Relaxed point defects in Y3Au3Bi4 (I-43d)

Each is one defect in a periodic cell, named by the atoms that it adds and removes. Nearby atoms may have rearranged, and its site needn't be the most stable one. Unless it was free, the lattice is the bulk crystal's, which may come from another functional.

Y in place of one Bi atom (Au18Bi23Y19, charge +4), relaxed in r2SCAN:
60
Lattice="0 -10.1148 0 0 0 10.1148 -15.1723 -5.0574 5.0574" pbc="T T T"
Bi -0.905 -6.098 0.932
Y -0.001 -2.59 1.297
Bi -3.321 -1.604 1.668
Y -6.368 -10.142 2.515
Au -1.175 -9.933 2.466
Y -3.89 -5.068 2.536
Bi -3.452 -8.519 3.439
Bi -6.705 -6.676 3.43
Y -10.067 -7.599 3.773
Au -5.054 -2.517 3.772
Bi -9.253 -11.033 4.119
Y -0.131 -7.533 4.119
Bi -11.134 -4.154 4.08
Bi -0.965 -4.203 4.136
Y -12.557 -11.033 4.889
Au -7.579 -8.871 5.03
Y -7.602 -3.787 5.031
Au -2.649 -6.314 5.079
Y -2.552 -1.252 5.112
Au -12.747 -6.214 5.188
Bi -5.958 -11.035 5.945
Bi -4.175 -4.116 5.981
Y -13.974 -13.95 6.217
Au -10.224 -12.692 6.238
Au -0.072 -2.537 6.265
Y -5.079 -7.569 6.402
Bi -11.777 -8.476 6.67
Bi -8.435 -6.718 6.666
Bi -1.672 -8.465 6.788
Y -8.833 -10.176 7.523
Au -13.955 -10.224 7.6
Au -3.809 -10.196 7.617
Au -6.33 -5.026 7.592
Y -1.254 -5.011 7.575
Y -11.115 -5.214 7.67
Bi -11.783 -11.768 8.404
Bi -8.518 -3.426 8.424
Bi -1.607 -1.635 8.531
Au -10.054 -7.698 8.836
Y -5.03 -2.569 8.889
Bi -14.222 -5.928 9.098
Bi -5.982 -9.234 9.203
Bi -4.18 -5.975 9.226
Y -12.68 -8.823 10.033
Y -2.618 -8.809 10.036
Au -12.572 -13.916 10.06
Au -7.576 -11.419 10.079
Y -7.582 -6.327 10.103
Au -2.52 -3.839 10.144
Bi -9.14 -9.212 11.002
Bi -11.016 -6.007 11.002
Y -10.066 -12.663 11.345
Au -5.08 -7.619 11.398
Bi -13.486 -11.775 11.746
Bi -6.694 -3.453 11.736
Au -11.362 -10.036 12.477
Y -13.905 -5.113 12.551
Au -8.878 -5.067 12.662
Bi -13.531 -8.372 13.494
Au -15.008 -12.738 13.971

Y in place of one Bi atom (Au18Bi23Y19, charge -2), relaxed in r2SCAN:
60
Lattice="0 -10.1148 0 0 0 10.1148 -15.1723 -5.0574 5.0574" pbc="T T T"
Bi -0.97 -6.116 0.958
Y -0.065 -2.459 1.345
Bi -3.425 -1.543 1.645
Au -1.168 -9.915 2.356
Y -6.316 -10.153 2.511
Y -3.827 -5.037 2.504
Bi -6.671 -6.694 3.441
Bi -3.481 -8.54 3.501
Y -10.117 -7.566 3.786
Au -5.043 -2.513 3.791
Bi -9.251 -11.072 4.091
Y -0.179 -7.552 4.071
Bi -11.114 -4.233 4.089
Bi -0.936 -4.174 4.098
Y -12.551 -11.145 4.781
Au -7.604 -8.896 4.993
Y -7.572 -3.811 5.007
Au -2.658 -6.277 5.1
Y -2.509 -1.21 5.06
Au -12.864 -6.203 5.28
Bi -6.008 -11.038 5.982
Bi -4.162 -4.076 6.004
Au -10.215 -12.743 6.23
Y -13.981 -13.891 6.271
Y -5.096 -7.627 6.331
Au -0.075 -2.589 6.32
Bi -11.737 -8.516 6.63
Bi -8.455 -6.73 6.654
Bi -1.668 -8.415 6.764
Au -13.949 -10.234 7.474
Y -8.904 -10.21 7.503
Au -3.808 -10.163 7.6
Au -6.328 -5.022 7.568
Y -1.294 -5.05 7.632
Y -11.215 -5.275 7.716
Bi -11.832 -11.857 8.392
Bi -8.556 -3.48 8.435
Bi -1.607 -1.582 8.507
Au -10.034 -7.726 8.848
Y -5.004 -2.553 8.886
Bi -5.987 -9.242 9.196
Bi -14.316 -5.976 9.194
Bi -4.17 -5.983 9.184
Au -7.597 -11.452 10.035
Y -12.729 -8.874 9.982
Au -12.66 -13.95 10.124
Y -2.452 -8.808 10.075
Y -7.548 -6.351 10.098
Au -2.477 -3.79 10.138
Bi -9.089 -9.235 10.994
Bi -11.076 -6.059 11.016
Y -10.144 -12.716 11.372
Au -5.015 -7.623 11.381
Bi -13.541 -11.648 11.664
Bi -6.687 -3.457 11.725
Au -11.334 -9.989 12.447
Au -8.859 -5.115 12.591
Y -13.938 -5.09 12.698
Bi -13.514 -8.396 13.528
Au -14.959 -12.758 13.974

Y in place of one Bi atom (Au18Bi23Y19, charge +1, atomic moments summing to 0.7 μB), relaxed in r2SCAN:
60
Lattice="0 -10.1148 0 0 0 10.1148 -15.1723 -5.0574 5.0574" pbc="T T T"
Bi -0.897 -6.047 0.899
Y -0.027 -2.469 1.339
Bi -3.39 -1.571 1.676
Au -1.166 -9.888 2.359
Y -6.354 -10.144 2.521
Y -3.884 -5.065 2.531
Bi -6.694 -6.702 3.426
Bi -3.486 -8.534 3.503
Y -10.083 -7.601 3.769
Au -5.06 -2.498 3.788
Bi -9.256 -11.056 4.098
Y -0.177 -7.571 4.069
Bi -11.121 -4.197 4.078
Bi -0.967 -4.195 4.128
Y -12.567 -11.077 4.844
Au -7.587 -8.896 5.031
Y -7.584 -3.806 5.02
Au -2.643 -6.298 5.101
Y -2.524 -1.223 5.065
Au -12.792 -6.223 5.211
Bi -5.985 -11.044 5.996
Bi -4.181 -4.102 5.976
Y -13.985 -13.946 6.192
Au -10.21 -12.725 6.221
Y -5.094 -7.624 6.348
Au -0.075 -2.585 6.3
Bi -11.756 -8.506 6.64
Bi -8.454 -6.718 6.652
Bi -1.671 -8.449 6.778
Y -8.878 -10.217 7.521
Au -13.959 -10.193 7.576
Au -3.792 -10.185 7.628
Au -6.331 -5.033 7.578
Y -1.315 -5.036 7.617
Y -11.179 -5.265 7.668
Bi -11.839 -11.86 8.366
Bi -8.544 -3.459 8.429
Bi -1.592 -1.623 8.531
Au -10.043 -7.721 8.829
Y -5.025 -2.563 8.889
Bi -5.989 -9.246 9.192
Bi -14.327 -5.952 9.173
Bi -4.173 -5.974 9.217
Y -12.695 -8.841 10.014
Au -12.639 -13.959 10.091
Au -7.589 -11.442 10.071
Y -2.518 -8.794 10.092
Y -7.546 -6.343 10.103
Au -2.527 -3.798 10.169
Bi -9.125 -9.234 10.991
Bi -11.015 -6.032 10.989
Y -10.117 -12.703 11.349
Au -5.044 -7.639 11.384
Bi -13.524 -11.71 11.682
Bi -6.694 -3.458 11.733
Au -11.357 -10.029 12.463
Y -13.927 -5.104 12.6
Au -8.864 -5.096 12.622
Bi -13.529 -8.399 13.505
Au -14.978 -12.731 13.946

Y in place of one Bi atom (Au18Bi23Y19, charge +3, atomic moments summing to 0.7 μB), relaxed in r2SCAN:
60
Lattice="0 -10.1148 0 0 0 10.1148 -15.1723 -5.0574 5.0574" pbc="T T T"
Bi -0.893 -6.079 0.931
Y -0.009 -2.535 1.314
Bi -3.353 -1.59 1.671
Au -1.167 -9.91 2.408
Y -6.358 -10.141 2.525
Y -3.89 -5.067 2.537
Bi -6.701 -6.685 3.433
Bi -3.468 -8.522 3.47
Y -10.067 -7.601 3.764
Au -5.052 -2.501 3.783
Bi -9.25 -11.044 4.114
Y -0.149 -7.55 4.096
Bi -11.125 -4.167 4.084
Bi -0.96 -4.203 4.137
Y -12.554 -11.031 4.888
Au -7.582 -8.88 5.036
Y -7.589 -3.792 5.03
Au -2.643 -6.307 5.09
Y -2.537 -1.227 5.084
Au -12.759 -6.218 5.183
Bi -5.967 -11.037 5.976
Bi -4.176 -4.107 5.976
Y -13.964 -13.946 6.201
Au -10.217 -12.703 6.236
Au -0.075 -2.552 6.276
Y -5.083 -7.592 6.382
Bi -11.77 -8.475 6.662
Bi -8.439 -6.712 6.659
Bi -1.665 -8.46 6.792
Y -8.84 -10.195 7.53
Au -13.95 -10.201 7.598
Au -3.797 -10.189 7.624
Au -6.326 -5.028 7.588
Y -1.293 -5.008 7.59
Y -11.131 -5.229 7.668
Bi -11.795 -11.79 8.396
Bi -8.522 -3.436 8.43
Bi -1.596 -1.626 8.531
Au -10.042 -7.706 8.833
Y -5.025 -2.566 8.892
Bi -14.267 -5.934 9.125
Bi -5.983 -9.24 9.197
Bi -4.174 -5.974 9.226
Y -12.675 -8.815 10.034
Au -12.599 -13.93 10.058
Au -7.578 -11.425 10.084
Y -2.588 -8.804 10.077
Y -7.558 -6.329 10.104
Au -2.517 -3.822 10.159
Bi -9.135 -9.218 11.002
Bi -11.009 -6.01 10.989
Y -10.079 -12.678 11.347
Au -5.069 -7.625 11.395
Bi -13.493 -11.766 11.727
Bi -6.691 -3.451 11.741
Au -11.361 -10.043 12.475
Y -13.909 -5.118 12.55
Au -8.871 -5.077 12.646
Bi -13.529 -8.383 13.493
Au -14.998 -12.714 13.961

Y in place of one Bi atom (Au18Bi23Y19, charge -1, atomic moments summing to 0.7 μB), relaxed in r2SCAN:
60
Lattice="0 -10.1148 0 0 0 10.1148 -15.1723 -5.0574 5.0574" pbc="T T T"
Bi -0.949 -6.051 0.906
Y -0.042 -2.456 1.35
Bi -3.409 -1.567 1.657
Au -1.184 -9.902 2.377
Y -6.337 -10.147 2.51
Y -3.85 -5.05 2.515
Bi -6.673 -6.702 3.427
Bi -3.49 -8.525 3.506
Y -10.103 -7.577 3.794
Au -5.054 -2.501 3.788
Bi -9.258 -11.059 4.093
Y -0.164 -7.559 4.074
Bi -11.108 -4.225 4.088
Bi -0.947 -4.181 4.108
Y -12.566 -11.135 4.8
Au -7.592 -8.897 5.009
Y -7.582 -3.809 5.009
Au -2.647 -6.283 5.099
Y -2.509 -1.22 5.063
Au -12.842 -6.217 5.249
Bi -6.001 -11.042 5.989
Bi -4.172 -4.092 5.984
Au -10.212 -12.734 6.222
Y -13.986 -13.916 6.257
Y -5.093 -7.626 6.333
Au -0.069 -2.585 6.315
Bi -11.737 -8.522 6.632
Bi -8.457 -6.724 6.652
Bi -1.673 -8.422 6.773
Au -13.956 -10.228 7.505
Y -8.908 -10.215 7.509
Au -3.799 -10.172 7.608
Y -1.291 -5.05 7.624
Au -6.332 -5.024 7.565
Y -11.215 -5.267 7.692
Bi -11.841 -11.877 8.379
Bi -8.554 -3.47 8.431
Bi -1.6 -1.596 8.519
Au -10.035 -7.721 8.839
Y -5.019 -2.554 8.88
Bi -5.986 -9.243 9.191
Bi -14.326 -5.961 9.188
Bi -4.174 -5.977 9.196
Y -12.719 -8.873 9.98
Au -12.646 -13.962 10.133
Au -7.598 -11.449 10.051
Y -2.46 -8.799 10.081
Y -7.544 -6.348 10.096
Au -2.506 -3.785 10.139
Bi -9.099 -9.231 10.99
Bi -11.036 -6.055 11.014
Y -10.138 -12.712 11.371
Au -5.016 -7.635 11.375
Bi -13.534 -11.66 11.678
Bi -6.689 -3.459 11.723
Au -11.34 -9.985 12.452
Au -8.854 -5.109 12.607
Y -13.934 -5.085 12.691
Bi -13.522 -8.403 13.517
Au -14.966 -12.766 13.973

Y in place of one Au atom (Au17Bi24Y19, charge +1, atomic moments summing to 0.7 μB), loosely relaxed in r2SCAN:
60
Lattice="0 -10.1148 0 0 0 10.1148 -15.1723 -5.0574 5.0574" pbc="T T T"
Bi -0.872 -5.968 0.939
Bi -3.38 -1.591 1.632
Y -6.373 -10.119 2.529
Au -1.223 -10.069 2.506
Y -3.788 -5.056 2.526
Bi -3.415 -8.519 3.415
Bi -6.662 -6.677 3.485
Au -5.072 -2.451 3.732
Y -10.127 -7.605 3.824
Bi -9.276 -10.991 4.141
Bi -11.097 -4.139 4.132
Bi -0.905 -4.141 4.123
Y -7.691 -3.607 4.846
Au -7.549 -8.907 5.043
Au -12.657 -6.331 5.018
Au -2.471 -6.328 5.014
Y -2.495 -1.263 5.042
Y -12.652 -11.342 5.059
Bi -14.242 -14.247 5.949
Bi -4.099 -4.077 5.855
Bi -5.977 -11.077 6.014
Y -4.932 -7.8 6.156
Au -10.156 -12.653 6.312
Y -15.114 -7.592 6.343
Bi -8.541 -6.705 6.558
Bi -11.764 -8.489 6.667
Bi -1.6 -8.486 6.68
Au -13.897 -10.121 7.614
Y -8.93 -10.105 7.575
Au -3.758 -10.114 7.627
Y -11.443 -5.053 7.574
Y -6.273 -5.061 7.585
Y -1.31 -5.068 7.584
Bi -11.749 -11.741 8.496
Bi -8.533 -3.39 8.544
Bi -1.584 -1.637 8.484
Y -15.128 -12.63 8.849
Au -10.115 -7.557 8.824
Y -4.91 -2.282 9.056
Bi -6.021 -9.164 9.166
Bi -14.27 -5.962 9.203
Bi -4.077 -6.081 9.283
Au -12.64 -13.904 10.134
Au -7.562 -11.349 10.141
Y -12.645 -8.829 10.074
Y -2.469 -8.809 10.115
Au -2.455 -3.8 10.152
Y -7.699 -6.49 10.39
Bi -9.255 -9.23 11.001
Bi -11.051 -5.979 11.026
Y -10.127 -12.634 11.361
Au -5.081 -7.668 11.415
Au -15.153 -7.613 11.356
Bi -13.563 -11.701 11.707
Bi -6.689 -3.472 11.683
Au -11.419 -10.08 12.611
Y -13.958 -5.043 12.624
Au -8.898 -5.08 12.695
Bi -13.596 -8.504 13.543
Au -15.129 -12.597 13.901

Au in place of one Bi atom (Au19Bi23Y18, charge +2), relaxed in r2SCAN:
60
Lattice="0 -10.1148 0 0 0 10.1148 -15.1723 -5.0574 5.0574" pbc="T T T"
Bi -0.867 -6.084 0.952
Bi -3.406 -1.617 1.599
Y -6.388 -10.125 2.519
Y -3.851 -5.07 2.534
Au -1.284 -10.045 2.57
Bi -6.688 -6.682 3.431
Bi -3.484 -8.483 3.454
Y -10.071 -7.613 3.791
Au -5.029 -2.498 3.785
Y -0.012 -7.612 3.891
Bi -9.223 -11.008 4.144
Bi -0.945 -4.164 4.119
Bi -11.138 -4.093 4.135
Y -12.639 -11.299 5.025
Au -12.564 -6.322 5.029
Y -7.567 -3.766 5.041
Au -7.556 -8.848 5.076
Au -2.529 -6.321 5.071
Y -2.546 -1.238 5.082
Au -14.522 -14.577 5.689
Bi -5.956 -11.031 5.978
Bi -4.147 -4.136 5.975
Au -10.13 -12.654 6.285
Y -15.123 -7.57 6.344
Au -0.039 -2.543 6.277
Y -5.03 -7.567 6.371
Bi -11.776 -8.505 6.676
Bi -1.638 -8.514 6.702
Bi -8.487 -6.66 6.658
Au -13.929 -10.165 7.624
Au -3.789 -10.164 7.634
Y -8.863 -10.124 7.568
Y -11.375 -5.092 7.563
Au -6.324 -5.034 7.584
Y -1.238 -5.047 7.576
Bi -11.754 -11.762 8.45
Bi -8.534 -3.454 8.464
Bi -1.604 -1.643 8.511
Au -10.108 -7.567 8.826
Y -5.027 -2.575 8.88
Bi -14.252 -5.913 9.134
Bi -5.987 -9.226 9.185
Bi -4.164 -5.985 9.227
Au -12.584 -13.926 10.11
Au -7.588 -11.407 10.078
Y -12.653 -8.833 10.073
Y -2.553 -8.816 10.1
Y -7.588 -6.304 10.109
Au -2.483 -3.844 10.156
Bi -9.189 -9.194 10.986
Bi -11.027 -5.992 11.036
Y -10.085 -12.634 11.358
Au -5.097 -7.627 11.378
Bi -13.495 -11.748 11.72
Bi -6.7 -3.434 11.761
Au -11.368 -10.074 12.58
Y -13.93 -5.067 12.624
Au -8.895 -5.06 12.706
Bi -13.569 -8.481 13.526
Au -15.123 -12.619 13.904

Au in place of one Bi atom (Au19Bi23Y18, charge -4), relaxed in r2SCAN:
60
Lattice="0 -10.1148 0 0 0 10.1148 -15.1723 -5.0574 5.0574" pbc="T T T"
Bi -0.875 -5.975 0.877
Bi -3.471 -1.621 1.624
Au -1.25 -10.076 2.411
Y -6.35 -10.131 2.528
Y -3.808 -5.08 2.484
Bi -3.477 -8.524 3.442
Bi -6.655 -6.722 3.42
Y -10.107 -7.61 3.805
Au -5.039 -2.538 3.802
Bi -9.192 -11.045 4.132
Bi -0.939 -4.128 4.104
Bi -11.065 -4.208 4.171
Au -12.756 -6.325 5.044
Au -2.459 -6.339 4.97
Y -7.562 -3.794 5.03
Y -2.486 -1.235 5.045
Y -12.76 -11.651 5.126
Au -7.569 -8.873 5.12
Au -14.162 -14.141 6.048
Bi -5.96 -11.061 6
Bi -4.118 -4.173 5.961
Au -10.071 -12.671 6.322
Y -5.011 -7.596 6.294
Y -15.147 -7.433 6.33
Bi -11.697 -8.497 6.646
Bi -1.656 -8.507 6.607
Bi -8.5 -6.641 6.645
Y -11.742 -4.941 7.458
Y -8.953 -10.108 7.591
Au -3.792 -10.106 7.646
Au -13.893 -10.045 7.588
Y -1.268 -5.078 7.587
Au -6.323 -5.021 7.565
Bi -11.751 -11.764 8.501
Bi -8.547 -3.482 8.526
Bi -1.631 -1.628 8.493
Y -15.043 -12.763 8.561
Au -10.136 -7.456 8.805
Y -5.045 -2.519 8.884
Bi -6.032 -9.214 9.182
Bi -14.324 -5.952 9.229
Bi -4.147 -5.974 9.179
Au -7.617 -11.4 10.092
Y -12.632 -8.827 10.098
Y -2.347 -8.835 10.127
Y -7.58 -6.333 10.108
Au -2.497 -3.788 10.129
Au -12.649 -13.924 10.213
Bi -9.24 -9.195 10.987
Bi -11.043 -5.992 11.072
Au -5.022 -7.636 11.333
Y -10.128 -12.689 11.437
Au -15.158 -7.626 11.394
Bi -13.571 -11.665 11.687
Bi -6.678 -3.45 11.725
Au -11.386 -10.14 12.676
Au -8.842 -5.085 12.68
Y -13.976 -5.043 12.775
Bi -13.571 -8.57 13.557
Au -15.152 -12.727 13.879

Au in place of one Y atom (Au19Bi24Y17, charge -2), relaxed in r2SCAN:
60
Lattice="0 -10.1148 0 0 0 10.1148 -15.1723 -5.0574 5.0574" pbc="T T T"
Bi -0.873 -5.945 0.9
Y -0.016 -2.43 1.239
Bi -3.419 -1.555 1.614
Au -1.26 -9.972 2.437
Y -6.33 -10.085 2.538
Y -3.82 -5.023 2.511
Bi -3.456 -8.441 3.417
Bi -6.664 -6.652 3.43
Y -10.031 -7.497 3.679
Au -5.016 -2.482 3.789
Bi -9.141 -10.991 4.099
Bi -0.892 -4.101 4.085
Bi -10.958 -4.151 4.199
Y -12.6 -11.478 5.013
Au -12.61 -6.324 5.005
Au -2.482 -6.278 5.027
Y -7.559 -3.755 5.048
Au -7.552 -8.8 5.117
Y -2.538 -1.221 5.063
Bi -14.135 -14.237 6.011
Bi -5.933 -10.992 5.973
Bi -4.111 -4.113 5.963
Au -10.028 -12.541 6.326
Y -5.043 -7.542 6.311
Au -0.002 -2.595 6.32
Bi -11.461 -8.738 6.368
Bi -1.621 -8.459 6.649
Bi -8.525 -6.58 6.63
Au -13.822 -10.065 7.549
Y -8.791 -10.139 7.624
Au -3.775 -10.092 7.621
Y -1.282 -5.055 7.621
Au -6.322 -4.988 7.551
Au -12.744 -6.932 7.913
Bi -11.721 -11.771 8.504
Bi -8.564 -3.449 8.503
Bi -1.599 -1.603 8.487
Y -15.069 -12.516 8.835
Au -10.029 -7.629 8.781
Y -5.038 -2.514 8.856
Bi -5.97 -9.183 9.206
Bi -4.157 -5.935 9.189
Bi -14.514 -5.661 9.472
Au -7.548 -11.392 10.082
Y -12.579 -8.878 10.149
Y -2.5 -8.782 10.094
Y -7.583 -6.28 10.052
Au -2.516 -3.766 10.131
Au -12.6 -13.855 10.279
Bi -9.172 -9.2 11.02
Bi -10.986 -5.955 10.953
Y -10.1 -12.62 11.407
Au -5.056 -7.552 11.353
Bi -6.633 -3.408 11.72
Bi -13.563 -11.651 11.775
Au -8.815 -5.005 12.599
Au -11.353 -10.06 12.673
Y -13.842 -5.044 12.724
Bi -13.579 -8.494 13.55
Au -15.153 -12.7 13.92

Au in place of one Y atom (Au19Bi24Y17, charge -1, atomic moments summing to 0.7 μB), relaxed in r2SCAN:
60
Lattice="0 -10.1148 0 0 0 10.1148 -15.1723 -5.0574 5.0574" pbc="T T T"
Bi -0.861 -5.933 0.895
Y -0.023 -2.434 1.238
Bi -3.421 -1.561 1.619
Au -1.272 -9.977 2.438
Y -6.325 -10.091 2.523
Y -3.812 -5.023 2.509
Bi -3.459 -8.44 3.419
Bi -6.662 -6.658 3.439
Y -10.029 -7.502 3.675
Au -5.026 -2.49 3.785
Bi -9.146 -11.006 4.111
Bi -0.904 -4.102 4.089
Bi -10.95 -4.148 4.196
Y -12.607 -11.481 5.023
Au -12.597 -6.323 5.006
Au -2.497 -6.277 5.037
Au -7.54 -8.811 5.105
Y -7.558 -3.759 5.052
Y -2.55 -1.233 5.066
Bi -14.139 -14.254 6.02
Bi -5.929 -11.002 5.968
Bi -4.12 -4.112 5.962
Au -10.047 -12.537 6.347
Y -5.044 -7.546 6.325
Au -0.006 -2.592 6.323
Bi -11.467 -8.752 6.381
Bi -1.622 -8.465 6.646
Bi -8.519 -6.587 6.614
Au -13.831 -10.06 7.566
Y -8.749 -10.126 7.612
Au -3.775 -10.096 7.619
Y -1.289 -5.054 7.617
Au -6.324 -4.993 7.554
Au -12.738 -6.91 7.909
Bi -11.728 -11.745 8.507
Bi -8.559 -3.448 8.509
Bi -1.602 -1.605 8.492
Y -15.119 -12.514 8.832
Au -10.02 -7.631 8.775
Y -5.038 -2.522 8.856
Bi -5.959 -9.186 9.212
Bi -4.156 -5.936 9.193
Bi -14.52 -5.653 9.473
Au -7.546 -11.394 10.078
Y -12.594 -8.845 10.146
Y -2.494 -8.781 10.087
Y -7.569 -6.276 10.052
Au -2.518 -3.766 10.129
Au -12.614 -13.844 10.28
Bi -10.983 -5.93 10.93
Bi -9.156 -9.194 11.011
Y -10.087 -12.626 11.414
Au -5.055 -7.551 11.355
Bi -6.634 -3.414 11.713
Bi -13.56 -11.623 11.772
Au -8.813 -5.014 12.6
Au -11.331 -10.061 12.655
Y -13.856 -5.049 12.742
Bi -13.553 -8.506 13.535
Au -15.149 -12.702 13.918

One interstitial Au atom (Au37Bi48Y36, charge +1), relaxed in r2SCAN:
121
Lattice="-10.1148 0 10.1148 -10.1148 0 -10.1148 -5.0574 -15.1723 -5.0574" pbc="T T T"
Au -13.847 -10.137 -12.584
Y -15.304 -12.668 -11.278
Au -12.587 -13.863 -10.133
Y -12.659 -8.714 -10.085
Au -12.649 -3.798 -10.101
Bi -10.998 -5.956 -9.215
Au -15.211 -7.587 -8.851
Y -10.107 -2.603 -8.837
Y -10.037 -12.681 -8.743
Bi -16.821 -13.531 -8.468
Bi -13.549 -11.72 -8.5
Y -13.898 -15.15 -7.622
Y -16.439 -10.122 -7.606
Au -11.365 -10.099 -7.621
Y -13.928 -5.052 -7.596
Au -8.827 -5.086 -7.568
Au -11.407 -0.043 -7.528
Bi -13.543 -8.501 -6.704
Bi -16.785 -6.658 -6.685
Au -15.151 -12.638 -6.327
Y -10.087 -7.597 -6.312
Au -15.168 -2.509 -6.33
Bi -11.012 -14.269 -5.976
Bi -19.347 -11.013 -5.961
Bi -11.007 -4.13 -5.983
Bi -9.17 -0.883 -5.971
Bi -21.143 -14.223 -5.946
Bi -9.202 -11.011 -5.948
Y -17.702 -13.878 -5.051
Y -7.638 -13.882 -5.086
Y -12.642 -11.377 -5.081
Au -17.68 -8.836 -5.099
Au -12.617 -6.316 -5.116
Y -7.562 -3.79 -5.064
Au -7.543 -8.869 -5.025
Y -12.659 -1.274 -5.035
Bi -24.638 -14.552 -4.434
Bi -14.253 -14.278 -4.17
Bi -16.056 -11.006 -4.175
Bi -14.252 -4.161 -4.178
Bi -5.945 -0.899 -4.187
Bi -5.915 -11.037 -4.119
Bi -16.069 -0.894 -4.144
Au -10.128 -12.65 -3.796
Au -20.237 -12.607 -3.754
Y -15.143 -7.578 -3.82
Y -5.005 -7.603 -3.781
Au -10.097 -2.519 -3.815
Bi -21.823 -8.492 -3.452
Bi -11.72 -8.477 -3.464
Bi -18.586 -6.67 -3.458
Bi -8.479 -6.676 -3.454
Au -23.071 -12.975 -2.864
Y -18.837 -10.062 -2.586
Au -13.887 -10.111 -2.556
Au -16.411 -5.067 -2.554
Au -6.31 -5.07 -2.556
Y -11.374 -5.047 -2.556
Au -16.415 -15.16 -2.545
Y -8.865 -10.104 -2.539
Au -3.773 -0.059 -2.521
Au -13.916 0.001 -2.494
Bi -18.587 -3.479 -1.65
Bi -8.481 -3.454 -1.655
Bi -18.594 -13.577 -1.629
Bi -8.51 -13.571 -1.633
Bi -11.723 -11.727 -1.626
Bi -11.716 -1.616 -1.631
Y -15.156 -12.642 -1.294
Bi -21.527 -11.421 -1.306
Au -20.188 -7.589 -1.277
Au -10.106 -7.557 -1.285
Y -15.133 -2.554 -1.284
Y -5.048 -2.552 -1.269
Bi -16.051 -9.198 -0.93
Bi -5.954 -9.218 -0.921
Bi -14.252 -5.975 -0.922
Bi -4.164 -5.963 -0.899
Y -12.628 -8.819 -0.053
Au -17.619 -1.317 -0.092
Au -7.579 -1.268 -0.065
Au -12.64 -13.905 -0.02
Au -17.67 -11.387 -0.04
Au -7.638 -11.368 -0.018
Y -17.683 -6.327 -0.018
Y -7.595 -6.305 -0.013
Au -12.632 -3.795 -0.011
Bi -19.279 -9.202 0.914
Bi -9.182 -9.169 0.884
Bi -11.011 -5.95 0.898
Au -15.172 -7.591 1.249
Y -10.092 -2.522 1.24
Y -10.11 -12.647 1.274
Bi -16.793 -13.564 1.599
Bi -13.545 -11.721 1.58
Bi -16.778 -3.469 1.604
Bi -6.675 -3.415 1.602
Bi -13.504 -1.636 1.62
Bi -3.444 -1.613 1.602
Au -11.353 -10.077 2.442
Y -16.439 -10.099 2.508
Y -13.891 -5.084 2.508
Au -8.841 -5.043 2.514
Y -16.33 -0.171 2.486
Y -6.337 -0.005 2.506
Bi -13.52 -8.47 3.393
Bi -16.768 -6.7 3.45
Au -15.196 -12.575 3.744
Y -10.091 -7.571 3.781
Au -15.115 -2.599 3.799
Bi -11.021 -4.136 4.113
Bi -9.197 -0.924 4.135
Y -12.657 -11.268 4.894
Au -12.6 -6.322 5.032
Y -7.565 -3.787 5.037
Y -12.624 -1.276 5.041
Bi -14.234 -4.182 5.98
Au -10.109 -2.561 6.309
Y -8.844 -0.021 7.494
Y -11.366 -5.075 7.582
Bi -11.705 -1.644 8.504
